Relaxed structures from a DFT study of the etch step (*Ge)2(*GeCl)GeCl + Br2(g) → (*Ge)2GeBrCl + *GeBrCl (Br2 breaking the Ge-Ge dimer bond) on Ge(100)-(2×1), with one Cl on each dimer atom

They can include metastable forms, forms that only their symmetry keeps from distorting, and reference structures, such as a clean host or a free molecule. Many lattices were held, and may come from another functional. Learned potentials proposed many of the starting structures, and made any amorphous part.

A slab (8 Cl, 56 Ge and 16 H atoms), relaxed in r2SCAN+rVV10 with the first 32 atoms held:
80
Lattice="11.3135 0 0 0 11.3135 0 0 0 27.5" pbc="T T F"
H 3.676 0.848 6.005
H 9.331 0.846 6
H 4.809 1.98 6.005
H 10.467 1.982 6
H 0.846 3.674 6
H 6.505 3.676 6.005
H 1.982 4.811 6
H 7.637 4.809 6.005
H 3.674 6.503 6
H 9.333 6.505 6.005
H 4.811 7.639 6
H 10.465 7.637 6.005
H 0.848 9.333 6.005
H 6.503 9.331 6
H 1.98 10.465 6.005
H 7.639 10.467 6
Ge 2.828 0 6.937
Ge 8.485 0 6.937
Ge 0 2.828 6.937
Ge 5.657 2.828 6.937
Ge 2.828 5.657 6.937
Ge 8.485 5.657 6.937
Ge 0 8.485 6.937
Ge 5.657 8.485 6.937
Ge 1.414 1.414 8.351
Ge 7.071 1.414 8.351
Ge 4.243 4.243 8.351
Ge 9.899 4.243 8.351
Ge 1.414 7.071 8.351
Ge 7.071 7.071 8.351
Ge 4.243 9.899 8.351
Ge 9.899 9.899 8.351
Ge 11.292 0.021 9.761
Ge 2.81 2.846 9.764
Ge 8.502 2.811 9.764
Ge 0.021 5.635 9.762
Ge 5.636 5.677 9.761
Ge 2.846 8.467 9.764
Ge 8.469 8.501 9.765
Ge 5.678 11.292 9.761
Ge 4.242 1.409 11.103
Ge 7.065 4.241 11.105
Ge 9.9 7.064 11.106
Ge 1.411 9.899 11.103
Ge 9.897 1.413 11.252
Ge 1.413 4.239 11.252
Ge 4.24 7.068 11.251
Ge 7.07 9.895 11.252
Ge 5.655 2.822 12.483
Ge 8.482 5.653 12.484
Ge -0.001 8.483 12.484
Ge 2.825 11.312 12.482
Ge 11.311 2.826 12.711
Ge 2.828 5.653 12.709
Ge 5.655 8.481 12.709
Ge 8.484 11.311 12.71
Ge 1.475 1.351 14.028
Ge 7.009 1.473 14.029
Ge 4.303 4.177 14.027
Ge 9.833 4.299 14.03
Ge 7.13 7.006 14.029
Ge 1.352 7.128 14.028
Ge 9.959 9.836 14.029
Ge 4.178 9.957 14.025
Ge 5.134 0.516 15.282
Ge 3.35 2.303 15.285
Ge 7.958 3.348 15.286
Ge 6.175 5.132 15.284
Ge 10.79 6.174 15.284
Ge 9.005 7.96 15.286
Ge 2.305 9.003 15.283
Ge 0.521 10.789 15.283
Cl 2.833 2.822 17.313
Cl 8.473 2.829 17.309
Cl 5.654 5.651 17.305
Cl 11.31 5.656 17.311
Cl 2.824 8.481 17.31
Cl 8.488 8.478 17.314
Cl 0.003 11.312 17.31
Cl 5.66 11.304 17.306

A slab (2 Br, 8 Cl, 56 Ge and 16 H atoms), relaxed in r2SCAN+rVV10 with the first 32 atoms held:
82
Lattice="11.3135 0 0 0 11.3135 0 0 0 27.5" pbc="T T F"
H 3.676 0.848 6.005
H 9.331 0.846 6
H 4.809 1.98 6.005
H 10.467 1.982 6
H 0.846 3.674 6
H 6.505 3.676 6.005
H 1.982 4.811 6
H 7.637 4.809 6.005
H 3.674 6.503 6
H 9.333 6.505 6.005
H 4.811 7.639 6
H 10.465 7.637 6.005
H 0.848 9.333 6.005
H 6.503 9.331 6
H 1.98 10.465 6.005
H 7.639 10.467 6
Ge 2.828 0 6.937
Ge 8.485 0 6.937
Ge 0 2.828 6.937
Ge 5.657 2.828 6.937
Ge 2.828 5.657 6.937
Ge 8.485 5.657 6.937
Ge 0 8.485 6.937
Ge 5.657 8.485 6.937
Ge 1.414 1.414 8.351
Ge 7.071 1.414 8.351
Ge 4.243 4.243 8.351
Ge 9.899 4.243 8.351
Ge 1.414 7.071 8.351
Ge 7.071 7.071 8.351
Ge 4.243 9.899 8.351
Ge 9.899 9.899 8.351
Ge 11.292 0.021 9.76
Ge 2.811 2.847 9.764
Ge 8.502 2.811 9.765
Ge 0.021 5.637 9.762
Ge 5.638 5.676 9.762
Ge 2.848 8.465 9.763
Ge 8.467 8.504 9.764
Ge 5.676 11.295 9.762
Ge 4.246 1.418 11.107
Ge 7.071 4.246 11.108
Ge 9.902 7.073 11.103
Ge 1.413 9.899 11.099
Ge 9.898 1.416 11.251
Ge 1.416 4.243 11.253
Ge 4.245 7.07 11.252
Ge 7.071 9.901 11.252
Ge 2.826 0 12.474
Ge 5.658 2.834 12.493
Ge 8.49 5.66 12.485
Ge 0.002 8.487 12.482
Ge 8.484 0.003 12.712
Ge 0 2.828 12.708
Ge 2.833 5.656 12.713
Ge 5.658 8.486 12.71
Ge 1.478 1.351 14.019
Ge 7.012 1.48 14.039
Ge 4.307 4.187 14.046
Ge 9.843 4.307 14.028
Ge 7.137 7.014 14.03
Ge 1.357 7.135 14.026
Ge 9.965 9.843 14.027
Ge 4.184 9.969 14.02
Ge 5.132 0.525 15.289
Ge 3.34 2.307 15.287
Ge 7.976 3.354 15.291
Ge 6.193 5.141 15.293
Ge 10.795 6.183 15.284
Ge 9.012 7.969 15.285
Ge 2.315 9.009 15.279
Ge 0.529 10.791 15.284
Cl 2.739 2.814 17.292
Cl 8.518 2.841 17.309
Cl 0.002 5.667 17.311
Cl 5.699 5.679 17.322
Cl 2.843 8.484 17.303
Cl 8.499 8.494 17.313
Cl 0.008 11.305 17.311
Cl 5.65 11.278 17.304
Br 5.652 3.019 19.631
Br 4.377 1.442 20.693

A slab (2 Br, 8 Cl, 56 Ge and 16 H atoms), relaxed in r2SCAN+rVV10 with the first 32 atoms held:
82
Lattice="11.3135 0 0 0 11.3135 0 0 0 27.5" pbc="T T F"
H 3.676 0.848 6.005
H 9.331 0.846 6
H 4.809 1.98 6.005
H 10.467 1.982 6
H 0.846 3.674 6
H 6.505 3.676 6.005
H 1.982 4.811 6
H 7.637 4.809 6.005
H 3.674 6.503 6
H 9.333 6.505 6.005
H 4.811 7.639 6
H 10.465 7.637 6.005
H 0.848 9.333 6.005
H 6.503 9.331 6
H 1.98 10.465 6.005
H 7.639 10.467 6
Ge 2.828 0 6.937
Ge 8.485 0 6.937
Ge 0 2.828 6.937
Ge 5.657 2.828 6.937
Ge 2.828 5.657 6.937
Ge 8.485 5.657 6.937
Ge 0 8.485 6.937
Ge 5.657 8.485 6.937
Ge 1.414 1.414 8.351
Ge 7.071 1.414 8.351
Ge 4.243 4.243 8.351
Ge 9.899 4.243 8.351
Ge 1.414 7.071 8.351
Ge 7.071 7.071 8.351
Ge 4.243 9.899 8.351
Ge 9.899 9.899 8.351
Ge 11.3 0.014 9.77
Ge 2.815 2.843 9.761
Ge 8.517 2.797 9.759
Ge 0.018 5.642 9.759
Ge 5.631 5.683 9.759
Ge 2.84 8.473 9.775
Ge 8.468 8.5 9.762
Ge 5.671 11.296 9.759
Ge 4.233 1.402 11.113
Ge 7.073 4.24 11.071
Ge 9.91 7.08 11.111
Ge 1.411 9.901 11.14
Ge 1.416 4.243 11.233
Ge 7.066 9.895 11.233
Ge 9.905 1.403 11.262
Ge 4.237 7.072 11.259
Ge 5.68 2.822 12.449
Ge 8.491 5.634 12.448
Ge 2.829 0.001 12.533
Ge 11.311 8.482 12.533
Ge 0.021 2.833 12.698
Ge 2.806 5.661 12.707
Ge 5.65 8.503 12.706
Ge 8.476 11.289 12.698
Ge 6.998 1.461 13.981
Ge 4.266 4.11 13.958
Ge 9.855 4.318 13.982
Ge 7.202 7.045 13.958
Ge 1.463 1.372 14.071
Ge 1.366 7.132 14.085
Ge 9.941 9.848 14.07
Ge 4.181 9.948 14.085
Ge 5.763 5.547 15.227
Ge 5.157 0.523 15.301
Ge 3.361 2.293 15.324
Ge 8.22 3.095 15.31
Ge 10.79 6.159 15.301
Ge 9.017 7.954 15.325
Ge 2.27 9.043 15.335
Ge 0.504 10.808 15.315
Cl 4.494 6.823 16.374
Cl 9.405 1.908 16.667
Br 6.895 4.375 17.095
Cl 5.754 0.078 17.321
Cl 2.953 2.95 17.327
Cl 11.244 5.554 17.316
Cl 8.35 8.361 17.326
Cl 0.187 11.109 17.425
Cl 2.529 8.794 17.464
Br 5.769 5.41 19.276

A slab (2 Br, 8 Cl, 56 Ge and 16 H atoms), relaxed in r2SCAN+rVV10 with the first 32 atoms held:
82
Lattice="11.3135 0 0 0 11.3135 0 0 0 27.5" pbc="T T F"
H 3.676 0.848 6.005
H 9.331 0.846 6
H 4.809 1.98 6.005
H 10.467 1.982 6
H 0.846 3.674 6
H 6.505 3.676 6.005
H 1.982 4.811 6
H 7.637 4.809 6.005
H 3.674 6.503 6
H 9.333 6.505 6.005
H 4.811 7.639 6
H 10.465 7.637 6.005
H 0.848 9.333 6.005
H 6.503 9.331 6
H 1.98 10.465 6.005
H 7.639 10.467 6
Ge 2.828 0 6.937
Ge 8.485 0 6.937
Ge 0 2.828 6.937
Ge 5.657 2.828 6.937
Ge 2.828 5.657 6.937
Ge 8.485 5.657 6.937
Ge 0 8.485 6.937
Ge 5.657 8.485 6.937
Ge 1.414 1.414 8.351
Ge 7.071 1.414 8.351
Ge 4.243 4.243 8.351
Ge 9.899 4.243 8.351
Ge 1.414 7.071 8.351
Ge 7.071 7.071 8.351
Ge 4.243 9.899 8.351
Ge 9.899 9.899 8.351
Ge 11.301 0.014 9.757
Ge 8.512 2.813 9.767
Ge 2.809 2.853 9.753
Ge 11.307 5.649 9.79
Ge 5.63 5.68 9.757
Ge 2.851 8.463 9.768
Ge 8.482 8.482 9.751
Ge 5.669 11.307 9.759
Ge 4.241 1.439 11.11
Ge 7.073 4.261 11.096
Ge 1.414 9.897 11.106
Ge 9.921 1.416 11.245
Ge 1.427 4.248 11.239
Ge 9.86 7.066 11.179
Ge 7.085 9.883 11.187
Ge 4.24 7.055 11.261
Ge 2.807 0.036 12.474
Ge 5.696 2.847 12.483
Ge 0.03 8.466 12.51
Ge 8.358 5.687 12.584
Ge 8.526 11.242 12.635
Ge 0.022 2.839 12.705
Ge 2.849 5.614 12.736
Ge 5.679 8.505 12.659
Ge 6.992 1.342 13.891
Ge 4.185 9.956 13.936
Ge 9.843 4.345 13.987
Ge 9.982 9.823 14.032
Ge 1.467 1.351 14.075
Ge 4.342 4.121 14.081
Ge 1.382 7.099 14.075
Ge 6.994 7.075 14.177
Ge 5.168 0.447 15.25
Ge 8.408 2.795 15.197
Ge 2.358 9.027 15.239
Ge 3.391 2.227 15.322
Ge 10.766 6.185 15.312
Ge 8.999 7.996 15.33
Ge 0.563 10.745 15.308
Ge 5.376 5.767 15.666
Cl 3.185 5.907 16.277
Cl 9.682 1.628 16.468
Br 7.002 3.732 16.842
Cl 5.919 11.244 17.205
Cl 11.162 5.564 17.341
Cl 3.053 8.956 17.281
Cl 2.945 2.604 17.396
Cl 8.876 8.726 17.355
Cl 0.411 10.972 17.456
Br 6.018 6.777 17.691

A slab (2 Br, 8 Cl, 56 Ge and 16 H atoms), relaxed in r2SCAN+rVV10 with the first 32 atoms held:
82
Lattice="11.3135 0 0 0 11.3135 0 0 0 27.5" pbc="T T F"
H 3.676 0.848 6.005
H 9.331 0.846 6
H 4.809 1.98 6.005
H 10.467 1.982 6
H 0.846 3.674 6
H 6.505 3.676 6.005
H 1.982 4.811 6
H 7.637 4.809 6.005
H 3.674 6.503 6
H 9.333 6.505 6.005
H 4.811 7.639 6
H 10.465 7.637 6.005
H 0.848 9.333 6.005
H 6.503 9.331 6
H 1.98 10.465 6.005
H 7.639 10.467 6
Ge 2.828 0 6.937
Ge 8.485 0 6.937
Ge 0 2.828 6.937
Ge 5.657 2.828 6.937
Ge 2.828 5.657 6.937
Ge 8.485 5.657 6.937
Ge 0 8.485 6.937
Ge 5.657 8.485 6.937
Ge 1.414 1.414 8.351
Ge 7.071 1.414 8.351
Ge 4.243 4.243 8.351
Ge 9.899 4.243 8.351
Ge 1.414 7.071 8.351
Ge 7.071 7.071 8.351
Ge 4.243 9.899 8.351
Ge 9.899 9.899 8.351
Ge 11.291 0.021 9.76
Ge 2.811 2.846 9.766
Ge 8.502 2.81 9.766
Ge 0.022 5.635 9.761
Ge 5.637 5.676 9.76
Ge 2.845 8.467 9.765
Ge 8.47 8.501 9.765
Ge 5.678 11.293 9.763
Ge 4.244 1.412 11.109
Ge 7.066 4.241 11.105
Ge 9.902 7.063 11.106
Ge 1.407 9.9 11.102
Ge 9.899 1.412 11.254
Ge 1.414 4.241 11.254
Ge 4.243 7.067 11.251
Ge 7.074 9.899 11.252
Ge 2.821 0 12.481
Ge 5.654 2.829 12.492
Ge 8.487 5.649 12.482
Ge -0.001 8.482 12.484
Ge 8.486 0 12.716
Ge -0.001 2.827 12.714
Ge 2.83 5.653 12.713
Ge 5.66 8.481 12.703
Ge 1.473 1.348 14.036
Ge 7.013 1.481 14.037
Ge 4.303 4.181 14.044
Ge 9.83 4.294 14.035
Ge 7.136 7.005 14.021
Ge 1.354 7.13 14.029
Ge 9.96 9.832 14.033
Ge 4.177 9.956 14.016
Ge 5.146 0.499 15.281
Ge 3.36 2.29 15.292
Ge 7.957 3.352 15.31
Ge 6.179 5.146 15.291
Ge 10.793 6.17 15.282
Ge 9.008 7.954 15.287
Ge 2.31 9.002 15.289
Ge 0.521 10.784 15.291
Cl 2.788 2.799 17.326
Cl 8.467 2.841 17.333
Cl 0.007 5.642 17.305
Cl 5.655 5.75 17.283
Cl 2.819 8.484 17.317
Cl 8.492 8.463 17.316
Cl 5.688 11.194 17.269
Cl 11.298 11.307 17.313
Br 5.128 2.808 19.452
Br 6.94 2.861 20.865

A slab (2 Br, 8 Cl, 56 Ge and 16 H atoms), relaxed in r2SCAN+rVV10 with the first 32 atoms held:
82
Lattice="11.3135 0 0 0 11.3135 0 0 0 27.5" pbc="T T F"
H 3.676 0.848 6.005
H 9.331 0.846 6
H 4.809 1.98 6.005
H 10.467 1.982 6
H 0.846 3.674 6
H 6.505 3.676 6.005
H 1.982 4.811 6
H 7.637 4.809 6.005
H 3.674 6.503 6
H 9.333 6.505 6.005
H 4.811 7.639 6
H 10.465 7.637 6.005
H 0.848 9.333 6.005
H 6.503 9.331 6
H 1.98 10.465 6.005
H 7.639 10.467 6
Ge 2.828 0 6.937
Ge 8.485 0 6.937
Ge 0 2.828 6.937
Ge 5.657 2.828 6.937
Ge 2.828 5.657 6.937
Ge 8.485 5.657 6.937
Ge 0 8.485 6.937
Ge 5.657 8.485 6.937
Ge 1.414 1.414 8.351
Ge 7.071 1.414 8.351
Ge 4.243 4.243 8.351
Ge 9.899 4.243 8.351
Ge 1.414 7.071 8.351
Ge 7.071 7.071 8.351
Ge 4.243 9.899 8.351
Ge 9.899 9.899 8.351
Ge 11.295 0.017 9.762
Ge 2.811 2.847 9.765
Ge 8.505 2.808 9.765
Ge 0.022 5.635 9.761
Ge 5.639 5.674 9.761
Ge 2.847 8.465 9.764
Ge 8.467 8.504 9.764
Ge 5.677 11.295 9.761
Ge 4.246 1.415 11.106
Ge 7.071 4.241 11.105
Ge 9.902 7.068 11.102
Ge 1.413 9.898 11.105
Ge 9.902 1.412 11.252
Ge 1.414 4.242 11.255
Ge 4.244 7.068 11.25
Ge 7.072 9.902 11.252
Ge 2.827 0.002 12.479
Ge 5.659 2.83 12.492
Ge 8.488 5.655 12.48
Ge 0 8.481 12.484
Ge 8.487 0.002 12.714
Ge -0.001 2.827 12.714
Ge 2.831 5.654 12.713
Ge 5.657 8.484 12.704
Ge 1.481 1.354 14.031
Ge 7.01 1.476 14.041
Ge 4.304 4.178 14.04
Ge 9.833 4.304 14.035
Ge 7.134 7.007 14.019
Ge 1.354 7.13 14.03
Ge 9.96 9.834 14.028
Ge 4.178 9.959 14.016
Ge 5.135 0.506 15.283
Ge 3.354 2.302 15.301
Ge 7.954 3.359 15.3
Ge 6.169 5.155 15.294
Ge 10.791 6.179 15.287
Ge 9.003 7.961 15.285
Ge 2.307 9.007 15.282
Ge 0.523 10.79 15.279
Cl 0.004 0.001 17.305
Cl 2.836 2.823 17.325
Cl 8.539 2.833 17.321
Cl -0.001 5.658 17.312
Cl 5.622 5.788 17.271
Cl 2.815 8.501 17.314
Cl 8.492 8.476 17.314
Cl 5.674 11.196 17.272
Br 6.172 2.838 19.428
Br 4.353 2.837 20.832

A slab (2 Br, 8 Cl, 56 Ge and 16 H atoms), relaxed in r2SCAN+rVV10 with the first 32 atoms held:
82
Lattice="11.3135 0 0 0 11.3135 0 0 0 27.5" pbc="T T F"
H 3.676 0.848 6.005
H 9.331 0.846 6
H 4.809 1.98 6.005
H 10.467 1.982 6
H 0.846 3.674 6
H 6.505 3.676 6.005
H 1.982 4.811 6
H 7.637 4.809 6.005
H 3.674 6.503 6
H 9.333 6.505 6.005
H 4.811 7.639 6
H 10.465 7.637 6.005
H 0.848 9.333 6.005
H 6.503 9.331 6
H 1.98 10.465 6.005
H 7.639 10.467 6
Ge 2.828 0 6.937
Ge 8.485 0 6.937
Ge 0 2.828 6.937
Ge 5.657 2.828 6.937
Ge 2.828 5.657 6.937
Ge 8.485 5.657 6.937
Ge 0 8.485 6.937
Ge 5.657 8.485 6.937
Ge 1.414 1.414 8.351
Ge 7.071 1.414 8.351
Ge 4.243 4.243 8.351
Ge 9.899 4.243 8.351
Ge 1.414 7.071 8.351
Ge 7.071 7.071 8.351
Ge 4.243 9.899 8.351
Ge 9.899 9.899 8.351
Ge 5.661 0.007 9.747
Ge 8.482 8.478 9.746
Ge 11.292 0.025 9.759
Ge 2.803 2.849 9.784
Ge 8.508 2.817 9.764
Ge 0.028 5.634 9.782
Ge 5.632 5.668 9.762
Ge 2.849 8.462 9.759
Ge 4.239 1.42 11.136
Ge 7.07 4.243 11.111
Ge 9.908 7.066 11.13
Ge 1.416 9.902 11.086
Ge 4.225 7.045 11.249
Ge 7.07 9.898 11.154
Ge 9.914 1.44 11.251
Ge 1.415 4.241 11.306
Ge 2.778 0.021 12.491
Ge 5.721 2.789 12.518
Ge 8.425 5.697 12.508
Ge 0.053 8.466 12.485
Ge 5.61 8.562 12.6
Ge 8.527 11.236 12.601
Ge 11.255 2.874 12.788
Ge 2.886 5.611 12.786
Ge 7.003 1.252 13.944
Ge 7.141 7.231 13.932
Ge 4.099 9.911 13.985
Ge 10.039 9.885 13.978
Ge 1.486 1.412 14.072
Ge 4.447 4.128 14.116
Ge 9.69 4.357 14.111
Ge 1.341 7.074 14.069
Ge 5.112 0.375 15.274
Ge 3.422 2.259 15.346
Ge 10.718 6.223 15.339
Ge 9.029 8.107 15.267
Ge 2.245 8.981 15.303
Ge 0.573 10.818 15.299
Ge 8.231 2.755 15.383
Ge 5.911 5.734 15.373
Cl 9.844 1.868 16.482
Cl 4.314 6.657 16.467
Br 6.562 2.714 17.076
Br 7.578 5.762 17.065
Cl 8.64 9.017 17.186
Cl 5.497 10.771 17.191
Cl 2.86 2.772 17.364
Cl 11.273 5.715 17.36
Cl 2.436 8.695 17.441
Cl 0.373 11.1 17.437

A slab (2 Br, 8 Cl, 56 Ge and 16 H atoms), relaxed in r2SCAN+rVV10 with the first 32 atoms held:
82
Lattice="11.3135 0 0 0 11.3135 0 0 0 27.5" pbc="T T F"
H 3.676 0.848 6.005
H 9.331 0.846 6
H 4.809 1.98 6.005
H 10.467 1.982 6
H 0.846 3.674 6
H 6.505 3.676 6.005
H 1.982 4.811 6
H 7.637 4.809 6.005
H 3.674 6.503 6
H 9.333 6.505 6.005
H 4.811 7.639 6
H 10.465 7.637 6.005
H 0.848 9.333 6.005
H 6.503 9.331 6
H 1.98 10.465 6.005
H 7.639 10.467 6
Ge 2.828 0 6.937
Ge 8.485 0 6.937
Ge 0 2.828 6.937
Ge 5.657 2.828 6.937
Ge 2.828 5.657 6.937
Ge 8.485 5.657 6.937
Ge 0 8.485 6.937
Ge 5.657 8.485 6.937
Ge 1.414 1.414 8.351
Ge 7.071 1.414 8.351
Ge 4.243 4.243 8.351
Ge 9.899 4.243 8.351
Ge 1.414 7.071 8.351
Ge 7.071 7.071 8.351
Ge 4.243 9.899 8.351
Ge 9.899 9.899 8.351
Ge 2.835 2.833 9.745
Ge 11.306 5.654 9.746
Ge 11.289 0.021 9.759
Ge 8.495 2.806 9.763
Ge 5.644 5.683 9.763
Ge 2.852 8.464 9.759
Ge 8.465 8.51 9.784
Ge 5.679 11.286 9.781
Ge 4.249 1.409 11.128
Ge 7.072 4.246 11.111
Ge 9.894 7.076 11.137
Ge 1.413 9.9 11.086
Ge 9.874 1.401 11.248
Ge 1.415 4.245 11.154
Ge 4.267 7.089 11.251
Ge 7.072 9.899 11.304
Ge 5.615 2.894 12.506
Ge 8.527 5.593 12.52
Ge 11.293 8.538 12.491
Ge 2.851 11.262 12.482
Ge 0.078 2.788 12.599
Ge 2.751 5.702 12.602
Ge 8.439 0.061 12.785
Ge 5.703 8.429 12.787
Ge 4.084 4.176 13.935
Ge 10.063 4.307 13.948
Ge 1.432 1.277 13.973
Ge 1.401 7.214 13.984
Ge 6.951 1.622 14.104
Ge 7.186 6.868 14.117
Ge 9.901 9.833 14.071
Ge 4.237 9.973 14.069
Ge 5.086 0.597 15.34
Ge 3.205 2.29 15.267
Ge 10.936 6.203 15.274
Ge 9.055 7.897 15.344
Ge 2.329 9.067 15.301
Ge 0.497 10.747 15.296
Ge 8.55 3.079 15.38
Ge 5.581 5.406 15.379
Cl 9.406 1.46 16.496
Cl 4.669 7.004 16.481
Br 5.548 3.731 17.066
Br 8.594 4.755 17.068
Cl 2.283 2.698 17.177
Cl 0.525 5.832 17.202
Cl 5.6 0.04 17.359
Cl 8.556 8.46 17.365
Cl 2.608 8.874 17.439
Cl 0.229 10.973 17.432

A slab (2 Br, 8 Cl, 56 Ge and 16 H atoms), relaxed in r2SCAN+rVV10 with the first 32 atoms held:
82
Lattice="11.3135 0 0 0 11.3135 0 0 0 27.5" pbc="T T F"
H 3.676 0.848 6.005
H 9.331 0.846 6
H 4.809 1.98 6.005
H 10.467 1.982 6
H 0.846 3.674 6
H 6.505 3.676 6.005
H 1.982 4.81 6
H 7.637 4.809 6.005
H 3.674 6.503 6
H 9.333 6.505 6.005
H 4.81 7.639 6
H 10.465 7.637 6.005
H 0.848 9.333 6.005
H 6.503 9.331 6
H 1.98 10.465 6.005
H 7.639 10.467 6
Ge 2.828 0 6.937
Ge 8.485 0 6.937
Ge 0 2.828 6.937
Ge 5.657 2.828 6.937
Ge 2.828 5.657 6.937
Ge 8.485 5.657 6.937
Ge 0 8.485 6.937
Ge 5.657 8.485 6.937
Ge 1.414 1.414 8.351
Ge 7.071 1.414 8.351
Ge 4.243 4.243 8.351
Ge 9.899 4.243 8.351
Ge 1.414 7.071 8.351
Ge 7.071 7.071 8.351
Ge 4.243 9.899 8.351
Ge 9.899 9.899 8.351
Ge 5.66 0.007 9.746
Ge 8.482 8.478 9.747
Ge 11.291 0.025 9.76
Ge 8.508 2.818 9.766
Ge 2.802 2.851 9.782
Ge 0.025 5.634 9.785
Ge 5.633 5.668 9.763
Ge 2.85 8.461 9.76
Ge 4.235 1.42 11.132
Ge 7.072 4.245 11.115
Ge 9.903 7.064 11.138
Ge 1.414 9.901 11.086
Ge 7.071 9.9 11.154
Ge 9.916 1.441 11.253
Ge 1.414 4.242 11.307
Ge 4.227 7.045 11.251
Ge 2.774 0.025 12.49
Ge 5.72 2.786 12.512
Ge 8.417 5.701 12.525
Ge 0.056 8.463 12.488
Ge 5.616 8.562 12.6
Ge 8.529 11.236 12.601
Ge 11.255 2.875 12.791
Ge 2.889 5.608 12.788
Ge 7.004 1.253 13.94
Ge 7.131 7.238 13.956
Ge 4.104 9.917 13.973
Ge 10.041 9.882 13.977
Ge 1.484 1.412 14.079
Ge 4.453 4.124 14.115
Ge 9.692 4.36 14.12
Ge 1.35 7.075 14.074
Ge 5.116 0.375 15.27
Ge 3.424 2.259 15.348
Ge 10.724 6.229 15.344
Ge 9.031 8.11 15.275
Ge 2.262 8.988 15.299
Ge 0.573 10.812 15.302
Ge 8.232 2.754 15.381
Ge 5.905 5.726 15.39
Cl 9.845 1.864 16.482
Cl 4.282 6.564 16.515
Br 6.568 2.718 17.077
Br 7.584 5.772 17.072
Cl 8.654 9.02 17.197
Cl 5.527 10.772 17.183
Cl 2.868 2.754 17.373
Cl 11.287 5.735 17.367
Cl 2.502 8.735 17.434
Cl 0.351 11.067 17.44
